Relaxed crystal structures

YScSi2O4N2 (C2/c), relaxed in r2SCAN:
{"group": "C2/c", "cell": {"a": 9.764, "b": 8.82, "c": 5.458, "beta": 105.94}, "sites": [["Y", "4e", 0, 0.3345, 0.25], ["Sc", "4e", 0, 0.9012, 0.25], ["Si", "8f", 0.2907, 0.0885, 0.2311], ["O", "8f", 0.1126, 0.1004, 0.1431], ["O", "8f", 0.3666, 0.2508, 0.3442], ["N", "8f", 0.35, 0.0318, 0.9829]]}

YAlSi2O4N2 (C2/c), relaxed in r2SCAN:
{"group": "C2/c", "cell": {"a": 9.572, "b": 8.444, "c": 5.349, "beta": 106.26}, "sites": [["Y", "4e", 0, 0.3305, 0.25], ["Al", "4e", 0, 0.9064, 0.25], ["Si", "8f", 0.2892, 0.0926, 0.2195], ["O", "8f", 0.1047, 0.0892, 0.1244], ["O", "8f", 0.3691, 0.263, 0.3278], ["N", "8f", 0.3512, 0.0295, 0.9757]]}

YMgSi2O5N (C2), relaxed in r2SCAN:
{"group": "C2", "cell": {"a": 9.726, "b": 8.729, "c": 5.31, "beta": 105.54}, "sites": [["Y", "2a", 0, 0.32, 0], ["Y", "2b", 0, 0.6869, 0.5], ["Mg", "2a", 0, 0.9136, 0], ["Mg", "2b", 0, 0.092, 0.5], ["Si", "4c", 0.2885, 0.0997, 0.9716], ["Si", "4c", 0.2874, 0.9116, 0.4878], ["O", "4c", 0.1147, 0.1028, 0.8946], ["O", "4c", 0.1141, 0.9057, 0.3893], ["O", "4c", 0.3631, 0.2571, 0.0995], ["O", "4c", 0.3673, 0.7515, 0.5825], ["N", "4c", 0.3596, 0.0328, 0.738], ["O", "4c", 0.3445, 0.976, 0.2319]]}

YZrSi2O3N3 (Cc), relaxed in r2SCAN:
{"group": "Cc", "cell": {"a": 9.947, "b": 8.868, "c": 5.512, "beta": 105.78}, "sites": [["Y", "4a", 0, 0.3357, 0.25], ["Zr", "4a", 0.0119, 0.9027, 0.2701], ["Si", "4a", 0.2908, 0.0867, 0.2351], ["Si", "4a", 0.7093, 0.085, 0.2722], ["N", "4a", 0.1103, 0.0986, 0.1487], ["O", "4a", 0.8834, 0.0989, 0.3603], ["O", "4a", 0.3687, 0.2496, 0.3435], ["O", "4a", 0.6343, 0.2473, 0.1609], ["N", "4a", 0.3544, 0.0306, 0.9905], ["N", "4a", 0.6502, 0.0302, 0.518]]}

YScSi2O4N2 (P-1), relaxed in r2SCAN:
{"group": "P-1", "cell": {"a": 7.046, "b": 7.054, "c": 9.488, "alpha": 110.64, "beta": 109.6, "gamma": 59.46}, "sites": [["Y", "1c", 0, 0.5, 0], ["Y", "2i", 0.6871, 0.1389, -0.0008], ["Sc", "1f", 0.5, 0, 0.5], ["Sc", "2i", 0.8767, 0.3523, 0.4989], ["Si", "2i", 0.6675, 0.5545, 0.2409], ["Si", "2i", 0.3986, 0.349, 0.2666], ["Si", "2i", 0.1866, 0.8475, 0.2732], ["N", "2i", 0.4418, 0.8096, 0.2598], ["N", "2i", 0.1752, 0.6136, 0.2747], ["N", "2i", 0.6443, 0.3359, 0.2622], ["O", "2i", 0.7255, 0.4912, 0.0721], ["O", "2i", 0.4105, 0.2819, 0.4177], ["O", "2i", 0.8778, 0.555, 0.3784], ["O", "2i", 0.3309, 0.1961, 0.0963], ["O", "2i", 0.1414, 0.0401, 0.4334], ["O", "2i", 1.0204, 0.9207, 0.1143]]}

YScSi2O4N2 (Pbca), relaxed in r2SCAN:
{"group": "Pbca", "cell": {"a": 18.85, "b": 8.825, "c": 5.457}, "sites": [["Sc", "8c", 0.3747, 0.6507, 0.8694], ["Y", "8c", 0.3763, 0.4159, 0.3779], ["Si", "8c", 0.27, 0.3385, -0.0145], ["Si", "8c", 0.4796, 0.338, 0.7944], ["O", "8c", 0.1814, 0.3512, 0.0211], ["O", "8c", 0.3088, 0.5034, 0.0358], ["N", "8c", 0.3005, 0.2743, 0.7143], ["O", "8c", 0.5682, 0.349, 0.7947], ["O", "8c", 0.4421, 0.5005, 0.7165], ["N", "8c", 0.4497, 0.218, 0.5718]]}
